Relaxed surfaces of MnWO4 (P2/c)

Miller indices refer to the conventional cell with roughly a = 4.8 Å, b = 5.8 Å, c = 5.0 Å, beta = 91.1°. A slab's termination, or an adsorbate's site, needn't be the most stable one. Unless it was free, the lattice is the bulk crystal's, which may come from another functional.

A (010) slab with CO added as an adsorbate (1 C, 16 Mn, 65 O and 16 W atoms), relaxed in r2SCAN+U with the first 32 atoms held:
98
Lattice="-9.9994 0 0 4.8139 -9.6459 0 0 0 24.8255" pbc="T T F"
O -5.554 -8.369 6.077
O -0.555 -8.368 6.076
O -2.23 -6.1 6.077
O 2.77 -6.1 6.077
O -5.462 -3.546 6.078
O -0.462 -3.547 6.078
O -7.138 -1.277 6.077
O -2.137 -1.278 6.076
Mn -3.846 -4.822 6.564
Mn 1.155 -4.823 6.563
Mn -8.752 0.001 6.566
Mn -3.752 0 6.564
W -1.392 -7.234 7.159
W 3.608 -7.234 7.159
W -6.3 -2.411 7.159
W -1.3 -2.411 7.159
O -2.906 -8.275 7.676
O 2.094 -8.275 7.676
O -4.877 -6.193 7.676
O 0.122 -6.194 7.675
O -7.814 -3.452 7.676
O -2.814 -3.451 7.675
O -4.785 -1.37 7.675
O 0.215 -1.371 7.676
O -5.423 -8.249 8.835
O -0.423 -8.249 8.834
O -2.361 -6.218 8.834
O 2.639 -6.218 8.835
O -5.331 -3.426 8.835
O -0.331 -3.426 8.835
O -7.269 -1.395 8.834
O -2.269 -1.394 8.833
W -3.892 -7.233 9.314
W 1.107 -7.232 9.312
W -3.799 -2.411 9.313
W 1.2 -2.413 9.312
Mn -6.342 -4.824 10.087
Mn -1.35 -4.82 10.086
Mn -6.254 0 10.078
Mn -1.253 0 10.082
O -3.192 -8.438 10.434
O 1.809 -8.435 10.433
O -4.593 -6.032 10.437
O 0.404 -6.03 10.434
O -8.096 -3.614 10.434
O -3.098 -3.61 10.437
O -4.499 -1.206 10.434
O 0.498 -1.21 10.435
O -5.694 -8.441 11.893
O -0.7 -8.434 11.881
O -2.107 -6.029 11.89
O 2.905 -6.036 11.893
O -5.583 -3.612 11.888
O -0.598 -3.606 11.893
O -6.991 -1.211 11.892
O -1.996 -1.203 11.906
Mn 1.058 -9.644 12.236
Mn 1.152 -4.823 12.239
Mn -8.754 -0.008 12.238
Mn -3.846 -4.821 12.265
W -1.404 -7.238 13.006
W 3.594 -7.245 13.016
W -6.283 -2.41 13.014
W -1.286 -2.404 13.023
O -2.938 -8.254 13.485
O 2.056 -8.245 13.483
O -4.876 -6.223 13.505
O 0.122 -6.213 13.479
O -7.808 -3.442 13.482
O -2.816 -3.419 13.508
O -4.753 -1.392 13.493
O 0.253 -1.407 13.494
O -0.436 -8.267 14.634
O -2.399 -6.199 14.648
O -0.298 -3.467 14.646
O -5.29 -3.449 14.646
O -7.264 -1.389 14.646
O -5.422 -8.291 14.651
O 2.611 -6.202 14.655
O -2.259 -1.362 14.685
W -3.904 -7.253 15.162
W 1.08 -7.221 15.159
W -8.774 -2.445 15.164
W -3.783 -2.398 15.175
Mn -6.319 -4.836 15.735
Mn -1.367 -4.817 15.745
Mn 3.577 -9.633 15.848
Mn -6.25 -0.006 15.754
O -3.067 -8.393 16.244
O 1.874 -8.369 16.246
O 0.24 -6.088 16.241
O -7.932 -3.58 16.242
O -4.74 -6.132 16.266
O -2.965 -3.542 16.264
O -4.637 -1.272 16.255
O 0.407 -1.323 16.26
C 4.26 -8.849 18.073
O -5.365 -8.506 19.073

A (010) slab with CO added as an adsorbate (1 C, 16 Mn, 65 O and 16 W atoms), relaxed in r2SCAN+U with the first 32 atoms held:
98
Lattice="-9.9994 0 0 4.8139 -9.6459 0 0 0 24.8255" pbc="T T F"
O -5.554 -8.369 6.077
O -0.555 -8.368 6.076
O -2.23 -6.1 6.077
O 2.77 -6.1 6.077
O -5.462 -3.546 6.078
O -0.462 -3.547 6.078
O -7.138 -1.277 6.077
O -2.137 -1.278 6.076
Mn -3.846 -4.822 6.564
Mn 1.155 -4.823 6.563
Mn -8.752 0.001 6.566
Mn -3.752 0 6.564
W -1.392 -7.234 7.159
W 3.608 -7.234 7.159
W -6.3 -2.411 7.159
W -1.3 -2.411 7.159
O -2.906 -8.275 7.676
O 2.094 -8.275 7.676
O -4.877 -6.193 7.676
O 0.122 -6.194 7.675
O -7.814 -3.452 7.676
O -2.814 -3.451 7.675
O -4.785 -1.37 7.675
O 0.215 -1.371 7.676
O -5.423 -8.249 8.835
O -0.423 -8.249 8.834
O -2.361 -6.218 8.834
O 2.639 -6.218 8.835
O -5.331 -3.426 8.835
O -0.331 -3.426 8.835
O -7.269 -1.395 8.834
O -2.269 -1.394 8.833
W -3.892 -7.233 9.314
W 1.107 -7.232 9.312
W -3.799 -2.411 9.313
W 1.2 -2.413 9.312
Mn -6.342 -4.824 10.086
Mn -1.35 -4.82 10.086
Mn -6.254 0 10.076
Mn -1.253 0.001 10.08
O -3.192 -8.438 10.434
O 1.809 -8.435 10.433
O -4.593 -6.033 10.438
O 0.404 -6.03 10.433
O -8.096 -3.614 10.434
O -3.098 -3.609 10.438
O -4.499 -1.206 10.433
O 0.499 -1.21 10.435
O -5.694 -8.44 11.893
O -0.699 -8.433 11.88
O -2.106 -6.028 11.89
O 2.905 -6.035 11.893
O -5.583 -3.612 11.888
O -0.598 -3.605 11.893
O -6.991 -1.211 11.891
O -1.996 -1.202 11.906
Mn 1.058 -9.644 12.235
Mn 1.153 -4.822 12.238
Mn -8.753 -0.008 12.237
Mn -3.845 -4.82 12.266
W -1.404 -7.238 13.005
W 3.594 -7.245 13.015
W -6.283 -2.41 13.013
W -1.286 -2.402 13.023
O -2.937 -8.254 13.484
O 2.056 -8.245 13.483
O -4.876 -6.222 13.506
O 0.122 -6.213 13.48
O -7.808 -3.441 13.482
O -2.816 -3.419 13.51
O -4.753 -1.39 13.494
O 0.253 -1.406 13.495
O -0.435 -8.266 14.635
O -2.4 -6.198 14.648
O -0.298 -3.466 14.647
O -5.289 -3.45 14.645
O -7.264 -1.389 14.647
O -5.421 -8.291 14.651
O 2.611 -6.202 14.656
O -2.258 -1.362 14.686
W -3.904 -7.251 15.16
W 1.08 -7.221 15.159
W -8.773 -2.443 15.163
W -3.783 -2.398 15.175
Mn -6.319 -4.835 15.734
Mn -1.367 -4.817 15.746
Mn -6.25 -0.005 15.753
Mn 3.576 -9.632 15.851
O -3.068 -8.391 16.243
O 1.874 -8.37 16.246
O 0.24 -6.089 16.241
O -7.931 -3.578 16.241
O -4.739 -6.133 16.266
O -2.965 -3.541 16.266
O -4.637 -1.272 16.253
O 0.409 -1.321 16.261
C 4.303 -8.842 18.062
O -5.277 -8.5 19.045

A (010) slab with H2O added as an adsorbate (2 H, 16 Mn, 65 O and 16 W atoms), relaxed in r2SCAN+U with the first 32 atoms held:
99
Lattice="-9.9994 0 0 4.8139 -9.6459 0 0 0 24.8255" pbc="T T F"
O -5.554 -8.369 6.077
O -0.555 -8.368 6.076
O -2.23 -6.1 6.077
O 2.77 -6.1 6.077
O -5.462 -3.546 6.078
O -0.462 -3.547 6.078
O -7.138 -1.277 6.077
O -2.137 -1.278 6.076
Mn -3.846 -4.822 6.564
Mn 1.155 -4.823 6.563
Mn -8.752 0.001 6.566
Mn -3.752 0 6.564
W -1.392 -7.234 7.159
W 3.608 -7.234 7.159
W -6.3 -2.411 7.159
W -1.3 -2.411 7.159
O -2.906 -8.275 7.676
O 2.094 -8.275 7.676
O -4.877 -6.193 7.676
O 0.122 -6.194 7.675
O -7.814 -3.452 7.676
O -2.814 -3.451 7.675
O -4.785 -1.37 7.675
O 0.215 -1.371 7.676
O -5.423 -8.249 8.835
O -0.423 -8.249 8.834
O -2.361 -6.218 8.834
O 2.639 -6.218 8.835
O -5.331 -3.426 8.835
O -0.331 -3.426 8.835
O -7.269 -1.395 8.834
O -2.269 -1.394 8.833
W -3.889 -7.238 9.314
W 1.111 -7.24 9.3
W -3.805 -2.399 9.318
W 1.196 -2.403 9.311
Mn -1.43 -9.635 10.102
Mn 3.56 -9.642 10.098
Mn -6.332 -4.817 10.089
Mn -1.38 -4.822 10.078
O -3.187 -8.442 10.435
O 1.807 -8.431 10.437
O -4.573 -6.027 10.434
O 0.386 -6.028 10.399
O -8.099 -3.607 10.435
O -3.11 -3.601 10.446
O -4.51 -1.207 10.442
O 0.493 -1.207 10.437
O 2.912 -6.005 11.82
O -5.698 -8.424 11.884
O -0.667 -8.437 11.896
O -2.014 -6.011 11.915
O -0.633 -3.579 11.917
O -7.04 -1.264 11.924
O -2.028 -1.182 11.935
O -5.589 -3.606 11.967
Mn 1.071 -4.87 12.098
Mn -3.942 -9.61 12.254
Mn 1.102 -9.545 12.299
Mn -3.785 -4.842 12.257
W -6.386 -7.18 12.983
W -1.329 -7.236 13.068
W -6.246 -2.37 13.07
W -1.331 -2.393 13.053
O -2.887 -8.252 13.483
O 2.106 -8.145 13.531
O -4.836 -6.205 13.456
O 0.188 -6.144 13.527
O -7.845 -3.587 13.543
O -2.86 -3.414 13.543
O -4.766 -1.36 13.484
O 0.232 -1.384 13.493
H -7.583 -4.459 13.965
O 2.644 -5.978 14.514
O -0.399 -8.144 14.644
O -2.403 -6.146 14.587
O -7.321 -1.382 14.608
O -5.437 -8.201 14.659
O -5.368 -3.423 14.731
O -0.377 -3.366 14.728
O -2.32 -1.357 14.681
W -3.88 -7.204 15.147
W -3.828 -2.398 15.223
W 1.105 -2.287 15.233
W 1.179 -7.009 15.295
Mn -1.408 -9.56 15.689
Mn 3.456 -9.536 15.747
Mn -1.475 -4.774 15.775
O 1.737 -8.48 16.119
Mn -6.34 -4.846 16.065
O -3.042 -8.358 16.207
O -0.02 -6.094 16.262
O -4.601 -6.043 16.262
O -8.032 -3.386 16.304
O -4.688 -1.245 16.252
O 0.299 -1.13 16.29
O -3.019 -3.493 16.35
O 2.375 -6.191 16.931
H 1.75 -5.882 17.591

A (010) slab with H2O added as an adsorbate (2 H, 16 Mn, 65 O and 16 W atoms), relaxed in r2SCAN+U with the first 32 atoms held:
99
Lattice="-9.9994 0 0 4.8139 -9.6459 0 0 0 24.8255" pbc="T T F"
O -5.554 -8.369 6.077
O -0.555 -8.368 6.076
O -2.23 -6.1 6.077
O 2.77 -6.1 6.077
O -5.462 -3.546 6.078
O -0.462 -3.547 6.078
O -7.138 -1.277 6.077
O -2.137 -1.278 6.076
Mn -3.846 -4.822 6.564
Mn 1.155 -4.823 6.563
Mn -8.752 0.001 6.566
Mn -3.752 0 6.564
W -1.392 -7.234 7.159
W 3.608 -7.234 7.159
W -6.3 -2.411 7.159
W -1.3 -2.411 7.159
O -2.906 -8.275 7.676
O 2.094 -8.275 7.676
O -4.877 -6.193 7.676
O 0.122 -6.194 7.675
O -7.814 -3.452 7.676
O -2.814 -3.451 7.675
O -4.785 -1.37 7.675
O 0.215 -1.371 7.676
O -5.423 -8.249 8.835
O -0.423 -8.249 8.834
O -2.361 -6.218 8.834
O 2.639 -6.218 8.835
O -5.331 -3.426 8.835
O -0.331 -3.426 8.835
O -7.269 -1.395 8.834
O -2.269 -1.394 8.833
W -3.893 -7.231 9.312
W 1.107 -7.233 9.314
W -3.799 -2.412 9.311
W 1.2 -2.413 9.314
Mn -6.351 -4.819 10.088
Mn -1.341 -4.824 10.088
Mn -6.253 0 10.079
Mn -1.254 -0.001 10.074
O -3.191 -8.435 10.433
O 1.808 -8.438 10.433
O -4.596 -6.03 10.434
O 0.407 -6.034 10.439
O -8.097 -3.609 10.439
O -3.095 -3.614 10.433
O -4.501 -1.21 10.434
O 0.501 -1.206 10.433
O -5.701 -8.429 11.877
O -0.695 -8.44 11.889
O -2.092 -6.036 11.897
O 2.887 -6.026 11.893
O -5.598 -3.603 11.896
O -0.579 -3.611 11.884
O -6.993 -1.199 11.911
O -1.988 -1.21 11.889
Mn -3.845 -4.82 12.237
Mn -8.757 0.001 12.23
Mn -3.753 -0.011 12.234
Mn 1.152 -4.818 12.273
W -1.411 -7.254 13.016
W 3.594 -7.238 13.004
W -6.28 -2.399 13.028
W -1.28 -2.409 13.011
O 2.059 -8.255 13.484
O -2.952 -8.242 13.48
O -4.885 -6.206 13.478
O 0.118 -6.221 13.517
O -7.81 -3.417 13.513
O -2.8 -3.445 13.479
O -4.736 -1.41 13.494
O 0.251 -1.388 13.493
O -5.444 -8.258 14.632
O -0.423 -8.304 14.637
O -0.282 -3.45 14.638
O -2.258 -1.391 14.643
O -2.391 -6.205 14.657
O 2.583 -6.2 14.655
O -5.296 -3.463 14.652
O -7.25 -1.361 14.696
W 1.085 -7.262 15.149
W -3.927 -7.214 15.16
W -8.776 -2.395 15.176
W -3.768 -2.444 15.164
Mn -6.373 -4.812 15.743
Mn -1.316 -4.832 15.716
Mn -1.242 -0.009 15.745
Mn -1.439 -9.627 15.905
O 1.922 -8.406 16.244
O -4.769 -6.081 16.239
O -2.922 -3.582 16.236
O -3.147 -8.361 16.25
O 0.232 -6.172 16.284
O -7.972 -3.547 16.268
O -4.57 -1.323 16.269
O 0.363 -1.272 16.252
H 0.363 -8.96 17.669
H -0.597 -7.771 17.735
O -0.577 -8.737 17.757

A (010) slab (16 Mn, 64 O and 16 W atoms), relaxed in r2SCAN+U with the first 32 atoms held:
96
Lattice="-9.9994 0 0 4.8139 -9.6459 0 0 0 24.8255" pbc="T T F"
O -5.554 -8.369 6.077
O -0.555 -8.368 6.076
O -2.23 -6.1 6.077
O 2.77 -6.1 6.077
O -5.462 -3.546 6.078
O -0.462 -3.547 6.078
O -7.138 -1.277 6.077
O -2.137 -1.278 6.076
Mn -3.846 -4.822 6.564
Mn 1.155 -4.823 6.563
Mn -8.752 0.001 6.566
Mn -3.752 0 6.564
W -1.392 -7.234 7.159
W 3.608 -7.234 7.159
W -6.3 -2.411 7.159
W -1.3 -2.411 7.159
O -2.906 -8.275 7.676
O 2.094 -8.275 7.676
O -4.877 -6.193 7.676
O 0.122 -6.194 7.675
O -7.814 -3.452 7.676
O -2.814 -3.451 7.675
O -4.785 -1.37 7.675
O 0.215 -1.371 7.676
O -5.423 -8.249 8.835
O -0.423 -8.249 8.834
O -2.361 -6.218 8.834
O 2.639 -6.218 8.835
O -5.331 -3.426 8.835
O -0.331 -3.426 8.835
O -7.269 -1.395 8.834
O -2.269 -1.394 8.833
W -3.892 -7.233 9.313
W 1.108 -7.233 9.313
W -3.8 -2.41 9.313
W 1.2 -2.411 9.313
Mn -6.346 -4.822 10.083
Mn -1.346 -4.822 10.084
Mn -6.253 0.001 10.081
Mn -1.253 0.001 10.081
O -3.191 -8.435 10.435
O 1.809 -8.435 10.435
O -4.594 -6.031 10.435
O 0.406 -6.032 10.435
O -8.098 -3.613 10.435
O -3.098 -3.612 10.435
O -4.501 -1.208 10.434
O 0.499 -1.209 10.435
O -5.69 -8.435 11.891
O -0.691 -8.435 11.891
O -2.094 -6.032 11.892
O 2.906 -6.031 11.891
O -5.598 -3.612 11.891
O -0.598 -3.612 11.892
O -7.001 -1.208 11.891
O -2.001 -1.208 11.891
Mn -3.938 -9.645 12.245
Mn 1.061 -9.645 12.244
Mn -3.846 -4.822 12.245
Mn 1.154 -4.822 12.245
W -1.392 -7.234 13.013
W 3.607 -7.234 13.013
W -6.3 -2.41 13.013
W -1.3 -2.41 13.013
O -2.923 -8.249 13.493
O 2.077 -8.249 13.492
O -4.861 -6.218 13.492
O 0.139 -6.218 13.491
O -7.831 -3.425 13.492
O -2.831 -3.425 13.491
O -4.769 -1.394 13.492
O 0.231 -1.394 13.492
O 2.621 -6.192 14.65
O -5.407 -8.274 14.651
O -0.407 -8.273 14.651
O -2.379 -6.191 14.65
O -5.314 -3.451 14.65
O -0.314 -3.451 14.651
O -7.286 -1.369 14.65
O -2.286 -1.369 14.65
W -3.893 -7.232 15.167
W 1.107 -7.232 15.167
W -3.8 -2.41 15.167
W 1.2 -2.41 15.167
Mn -1.44 -9.644 15.762
Mn 3.56 -9.644 15.762
Mn -6.347 -4.821 15.762
Mn -1.346 -4.821 15.762
O -3.055 -8.366 16.249
O 1.944 -8.367 16.249
O -4.731 -6.098 16.248
O 0.27 -6.098 16.249
O -7.962 -3.544 16.249
O -2.962 -3.544 16.248
O -4.638 -1.276 16.249
O 0.362 -1.275 16.249
